Relaxed surfaces of GaIrV2O8 (C2/m)

Miller indices refer to the conventional cell with roughly a = 8.3 Å, b = 5.6 Å, c = 6.2 Å, beta = 90.1°. A slab's termination, or an adsorbate's site, needn't be the most stable one. Unless it was free, the lattice is the bulk crystal's, which may come from another functional.

A (201) slab with H2O added as an adsorbate (6 Ga, 2 H, 6 Ir, 49 O and 12 V atoms), relaxed in r2SCAN+U with the first 21 atoms held:
75
Lattice="7.9385 0 0 -3.8979 10.4202 0 0 0 24.9234" pbc="T T F"
O 5.188 1.392 5.961
O -1.625 8.489 6.133
O 1.308 3.454 6.468
Ir 2.129 10.411 6.718
O -0.329 1.215 6.892
O 6.275 3.647 7.087
O 0.784 9.184 7.065
O 4.775 6.273 7.199
O 3.562 9.047 7.266
V -0.795 8.612 7.461
V 0.304 3.079 7.605
V 5.322 2.211 7.685
Ga -1.725 5.356 7.929
O 2.091 6.639 7.92
V 3.627 7.324 7.949
O 3.685 2.144 7.987
Ga 0.482 0.095 8.118
O -0.691 6.999 8.285
O -1.661 9.98 8.399
O 0.076 4.637 8.533
O 1.134 2.013 8.778
O 6.009 2.046 9.262
Ir 0.847 6.273 9.419
Ir 2.813 1.218 9.51
O 5.394 4.888 9.56
O 4.021 7.498 9.551
O 3.619 10.195 9.728
O 4.397 0.282 10.398
O 3.541 2.769 10.545
O 1.481 7.911 10.485
O 2.366 5.546 10.563
O -0.379 5.85 10.903
O 1.729 0.592 11.071
Ga 5.332 1.931 11.079
V -1.887 5.172 11.06
V 0.401 9.126 11.246
V 0.177 0.002 11.253
V 2.455 3.934 11.348
Ga 3.17 7.204 11.34
O -1.166 8.585 11.441
O 0.943 3.276 11.541
O 4.959 6.367 11.787
O 6.123 3.582 11.88
O 6.992 1.203 11.977
O 4.136 8.818 12.061
O 4.422 1.646 12.828
O 1.012 9.331 12.781
O 3.126 4.196 12.853
Ir -2.248 7.81 12.941
Ir -0.301 2.838 13.018
O 2.571 7.133 13.21
O -0.529 7.064 13.66
O 0.518 4.432 13.972
O 1.239 2.015 14.064
O -1.735 9.483 14.12
O 4.965 6.488 14.303
Ga 0.026 8.934 14.345
V 4.823 1.792 14.429
O 6.366 2.461 14.495
Ga 2.27 3.751 14.473
V 3.378 6.774 14.718
V 0.323 6.044 14.885
V 1.35 0.485 14.978
O 4.747 0.13 15.139
O 7.749 0.006 15.26
O 3.605 2.743 15.268
O 2.286 5.455 15.349
O 0.901 7.865 15.582
Ir 2.391 9.23 15.564
O -0.684 5.663 16.017
O 3.668 7.844 16.04
O 2.042 0.718 16.562
H 2.824 1.299 16.58
O 2.18 9.475 17.448
H 2.769 8.818 17.856

A (201) slab with H2O added as an adsorbate (6 Ga, 2 H, 6 Ir, 49 O and 12 V atoms), relaxed in r2SCAN+U with the first 21 atoms held:
75
Lattice="7.9385 0 0 -3.8979 10.4202 0 0 0 24.9234" pbc="T T F"
O 5.188 1.392 5.961
O -1.625 8.489 6.133
O 1.308 3.454 6.468
Ir 2.129 10.411 6.718
O -0.329 1.215 6.892
O 6.275 3.647 7.087
O 0.784 9.184 7.065
O 4.775 6.273 7.199
O 3.562 9.047 7.266
V -0.795 8.612 7.461
V 0.304 3.079 7.605
V 5.322 2.211 7.685
Ga -1.725 5.356 7.929
O 2.091 6.639 7.92
V 3.627 7.324 7.949
O 3.685 2.144 7.987
Ga 0.482 0.095 8.118
O -0.691 6.999 8.285
O -1.661 9.98 8.399
O 0.076 4.637 8.533
O 1.134 2.013 8.778
O 6.004 2.061 9.263
Ir 0.849 6.265 9.417
Ir 2.813 1.225 9.508
O 5.393 4.915 9.573
O 4.039 7.488 9.55
O 3.601 10.199 9.712
O 4.401 0.291 10.367
O 1.498 7.912 10.438
O 3.541 2.762 10.579
O 2.368 5.537 10.579
O -0.383 5.851 10.904
O 1.73 0.58 11.062
Ga 5.318 1.934 11.089
V -1.896 5.19 11.078
V 0.17 0.007 11.233
V 0.394 9.115 11.172
Ga 3.171 7.193 11.318
O -1.166 8.541 11.348
V 2.445 3.929 11.395
O 0.92 3.275 11.496
O 6.12 3.59 11.886
O 4.946 6.359 11.864
O 7.003 1.216 11.958
O 4.108 8.828 12.04
O 1.004 9.341 12.694
O 4.468 1.623 12.857
O 3.011 4.161 12.932
Ir -2.245 7.895 12.908
Ir -0.287 2.843 12.992
O 2.497 7.086 13.152
O -0.557 7.11 13.643
O 0.459 4.471 13.918
O -1.669 9.546 14.019
O 1.25 2.057 14.071
Ga 0.091 9.018 14.289
O 4.835 6.964 14.429
V 4.891 1.789 14.454
O 6.432 2.46 14.499
Ga 2.207 3.714 14.665
V 3.194 6.931 14.717
V 0.269 6.037 14.814
V 1.342 0.483 14.922
O 4.929 0.074 15.152
O 3.768 2.835 15.223
O 2.222 5.533 15.333
O 3.802 10.349 15.284
O 0.872 7.926 15.556
Ir 2.459 9.128 15.693
O -0.706 5.695 15.993
O 2.129 0.678 16.292
O 3.334 7.741 16.447
O 1.419 3.313 16.568
H 1.803 2.465 16.858
H 1.703 4 17.183

A (201) slab with NH3 added as an adsorbate (6 Ga, 3 H, 6 Ir, 1 N, 48 O and 12 V atoms), relaxed in r2SCAN+U with the first 21 atoms held:
76
Lattice="7.9385 0 0 -3.8979 10.4202 0 0 0 24.9234" pbc="T T F"
O 5.188 1.392 5.961
O -1.625 8.489 6.133
O 1.308 3.454 6.468
Ir 2.129 10.411 6.718
O -0.329 1.215 6.892
O 6.275 3.647 7.087
O 0.784 9.184 7.065
O 4.775 6.273 7.199
O 3.562 9.047 7.266
V -0.795 8.612 7.461
V 0.304 3.079 7.605
V 5.322 2.211 7.685
Ga -1.725 5.356 7.929
O 2.091 6.639 7.92
V 3.627 7.324 7.949
O 3.685 2.144 7.987
Ga 0.482 0.095 8.118
O -0.691 6.999 8.285
O -1.661 9.98 8.399
O 0.076 4.637 8.533
O 1.134 2.013 8.778
O 6 2.063 9.265
Ir 0.849 6.263 9.418
Ir 2.811 1.228 9.51
O 5.391 4.912 9.57
O 4.042 7.486 9.55
O 3.596 10.204 9.71
O 4.4 0.297 10.368
O 1.5 7.913 10.431
O 3.534 2.763 10.592
O 2.362 5.532 10.594
O -0.385 5.849 10.904
O 1.728 0.582 11.063
Ga 5.312 1.937 11.092
V -1.898 5.186 11.075
V 0.167 0.009 11.23
V 0.398 9.117 11.164
Ga 3.171 7.191 11.31
O -1.162 8.541 11.334
V 2.432 3.923 11.418
O 0.905 3.266 11.491
O 6.114 3.587 11.885
O 4.942 6.351 11.86
O 6.998 1.21 11.967
O 4.114 8.826 12.027
O 1.011 9.35 12.686
O 4.469 1.637 12.873
Ir -2.241 7.893 12.892
Ir -0.294 2.841 12.992
O 2.967 4.136 12.967
O 2.5 7.101 13.141
O -0.552 7.129 13.644
O 0.427 4.492 13.896
O -1.659 9.55 13.976
O 1.242 2.054 14.073
Ga 0.096 9.029 14.278
O 4.848 6.963 14.42
V 4.894 1.799 14.469
O 6.439 2.477 14.53
Ga 2.184 3.692 14.742
V 3.206 6.944 14.702
V 0.288 6.04 14.79
V 1.346 0.463 14.895
O 4.932 0.084 15.152
O 3.775 2.833 15.257
O 2.224 5.56 15.303
O 3.8 10.344 15.258
O 0.873 7.947 15.555
Ir 2.462 9.128 15.688
O -0.646 5.682 16.008
O 2.136 0.622 16.264
O 3.345 7.743 16.439
N 1.326 3.39 16.614
H 0.311 3.462 16.586
H 1.595 2.475 16.969
H 1.665 4.109 17.245

A (201) slab with NH3 added as an adsorbate (6 Ga, 3 H, 6 Ir, 1 N, 48 O and 12 V atoms), relaxed in r2SCAN+U with the first 21 atoms held:
76
Lattice="7.9385 0 0 -3.8979 10.4202 0 0 0 24.9234" pbc="T T F"
O 5.188 1.392 5.961
O -1.625 8.489 6.133
O 1.308 3.454 6.468
Ir 2.129 10.411 6.718
O -0.329 1.215 6.892
O 6.275 3.647 7.087
O 0.784 9.184 7.065
O 4.775 6.273 7.199
O 3.562 9.047 7.266
V -0.795 8.612 7.461
V 0.304 3.079 7.605
V 5.322 2.211 7.685
Ga -1.725 5.356 7.929
O 2.091 6.639 7.92
V 3.627 7.324 7.949
O 3.685 2.144 7.987
Ga 0.482 0.095 8.118
O -0.691 6.999 8.285
O -1.661 9.98 8.399
O 0.076 4.637 8.533
O 1.134 2.013 8.778
O 6.015 2.05 9.259
Ir 0.848 6.272 9.417
Ir 2.814 1.219 9.507
O 5.396 4.894 9.563
O 4.015 7.491 9.553
O 3.619 10.191 9.726
O 4.402 0.289 10.385
O 3.544 2.768 10.543
O 1.484 7.91 10.473
O 2.365 5.541 10.562
O -0.376 5.849 10.904
O 1.732 0.592 11.069
Ga 5.335 1.933 11.075
V -1.886 5.177 11.064
V 0.179 0.002 11.25
V 0.399 9.126 11.22
V 2.455 3.932 11.348
Ga 3.161 7.2 11.362
O -1.164 8.58 11.419
O 0.944 3.271 11.54
O 4.965 6.372 11.8
O 6.127 3.584 11.882
O 6.987 1.2 11.971
O 4.142 8.826 12.065
O 4.427 1.649 12.83
O 1.005 9.338 12.753
O 3.129 4.191 12.852
Ir -2.241 7.827 12.94
Ir -0.298 2.827 13.016
O 2.546 7.132 13.197
O -0.528 7.051 13.655
O 1.228 1.976 14.05
O 0.526 4.408 13.984
O -1.715 9.486 14.13
O 4.933 6.58 14.322
Ga 0.061 8.936 14.325
V 4.83 1.789 14.428
O 6.374 2.45 14.495
Ga 2.281 3.772 14.478
V 3.34 6.834 14.746
V 0.314 6.036 14.881
V 1.354 0.475 14.987
O 4.782 0.125 15.117
O 3.606 2.753 15.272
O 2.264 5.477 15.347
O 3.877 10.392 15.35
O 0.859 7.877 15.618
Ir 2.391 9.205 15.633
O -0.692 5.653 16.014
O 3.631 7.811 16.15
H 2.83 1.483 16.414
O 2.117 0.812 16.515
N 2.032 9.389 17.55
H 1.207 8.812 17.733
H 2.793 8.904 18.029

A (201) slab with NH3 added as an adsorbate (6 Ga, 3 H, 6 Ir, 1 N, 48 O and 12 V atoms), relaxed in r2SCAN+U with the first 21 atoms held:
76
Lattice="7.9385 0 0 -3.8979 10.4202 0 0 0 24.9234" pbc="T T F"
O 5.188 1.392 5.961
O -1.625 8.489 6.133
O 1.308 3.454 6.468
Ir 2.129 10.411 6.718
O -0.329 1.215 6.892
O 6.275 3.647 7.087
O 0.784 9.184 7.065
O 4.775 6.273 7.199
O 3.562 9.047 7.266
V -0.795 8.612 7.461
V 0.304 3.079 7.605
V 5.322 2.211 7.685
Ga -1.725 5.356 7.929
O 2.091 6.639 7.92
V 3.627 7.324 7.949
O 3.685 2.144 7.987
Ga 0.482 0.095 8.118
O -0.691 6.999 8.285
O -1.661 9.98 8.399
O 0.076 4.637 8.533
O 1.134 2.013 8.778
O 6.001 2.064 9.265
Ir 0.849 6.263 9.418
Ir 2.811 1.228 9.51
O 4.041 7.485 9.55
O 5.391 4.911 9.57
O 3.595 10.202 9.709
O 4.401 0.298 10.369
O 1.501 7.912 10.433
O 3.533 2.762 10.594
O 2.363 5.531 10.594
O -0.386 5.85 10.903
O 1.727 0.58 11.061
Ga 5.313 1.934 11.092
V -1.899 5.186 11.075
V 0.167 0.006 11.229
V 0.401 9.118 11.166
Ga 3.171 7.191 11.311
O -1.159 8.54 11.336
V 2.431 3.924 11.418
O 0.904 3.269 11.482
O 6.112 3.586 11.885
O 4.941 6.35 11.86
O 6.998 1.207 11.966
O 4.112 8.823 12.026
O 1.015 9.355 12.685
O 4.473 1.638 12.877
Ir -2.24 7.893 12.891
Ir -0.293 2.841 12.985
O 2.96 4.135 12.972
O 2.498 7.101 13.144
O -0.543 7.148 13.651
O 0.394 4.503 13.877
O -1.658 9.548 13.976
O 1.253 2.056 14.059
Ga 0.099 9.014 14.278
O 4.845 6.964 14.417
V 4.902 1.794 14.471
O 6.449 2.472 14.53
Ga 2.2 3.682 14.741
V 3.204 6.941 14.703
V 0.296 6.027 14.786
V 1.353 0.466 14.888
O 4.938 0.077 15.149
O 3.783 2.824 15.267
O 2.226 5.544 15.3
O 3.807 10.356 15.279
O 0.894 7.939 15.552
Ir 2.471 9.13 15.694
O -0.631 5.675 16.013
O 2.153 0.627 16.249
H 0.239 3.269 16.426
O 3.349 7.74 16.442
N 1.244 3.359 16.56
H 1.601 2.506 16.983
H 1.401 4.144 17.182

A (201) slab (6 Ga, 6 Ir, 48 O and 12 V atoms), relaxed in r2SCAN+U with the first 21 atoms held:
72
Lattice="7.9385 0 0 -3.8979 10.4202 0 0 0 24.9234" pbc="T T F"
O 5.188 1.392 5.961
O -1.625 8.489 6.133
O 1.308 3.454 6.468
Ir 2.129 10.411 6.718
O -0.329 1.215 6.892
O 6.275 3.647 7.087
O 0.784 9.184 7.065
O 4.775 6.273 7.199
O 3.562 9.047 7.266
V -0.795 8.612 7.461
V 0.304 3.079 7.605
V 5.322 2.211 7.685
Ga -1.725 5.356 7.929
O 2.091 6.639 7.92
V 3.627 7.324 7.949
O 3.685 2.144 7.987
Ga 0.482 0.095 8.118
O -0.691 6.999 8.285
O -1.661 9.98 8.399
O 0.076 4.637 8.533
O 1.134 2.013 8.778
O 6.007 2.059 9.262
Ir 0.849 6.269 9.413
Ir 2.816 1.22 9.506
O 5.396 4.921 9.578
O 4.037 7.491 9.55
O 3.606 10.206 9.718
O 4.405 0.293 10.377
O 1.5 7.909 10.447
O 2.375 5.54 10.544
O 3.556 2.758 10.555
O -0.378 5.853 10.905
O 1.736 0.581 11.066
Ga 5.335 1.929 11.095
V -1.891 5.193 11.082
V 0.174 0.012 11.24
V 0.398 9.115 11.183
V 2.464 3.933 11.34
Ga 3.176 7.197 11.327
O -1.164 8.545 11.357
O 0.951 3.273 11.518
O 6.136 3.587 11.878
O 4.955 6.368 11.867
O 7.011 1.218 11.976
O 4.106 8.834 12.047
O 1.006 9.341 12.705
O 3.116 4.206 12.844
O 4.473 1.636 12.872
Ir -2.245 7.906 12.917
Ir -0.276 2.857 13.009
O 2.503 7.068 13.16
O -0.563 7.113 13.645
O 0.497 4.49 13.891
O -1.666 9.566 14.025
O 1.263 2.128 14.137
Ga 0.09 9.032 14.306
O 4.824 6.981 14.435
V 4.884 1.803 14.473
O 6.419 2.488 14.503
Ga 2.297 3.771 14.493
V 3.188 6.917 14.738
V 0.27 6.048 14.817
V 1.368 0.515 14.963
O 4.948 0.08 15.157
O 3.736 2.854 15.223
O 2.237 5.481 15.336
O 3.829 10.367 15.363
O 0.905 7.911 15.527
Ir 2.485 9.137 15.704
O -0.732 5.673 15.957
O 2.2 0.639 16.289
O 3.325 7.737 16.462
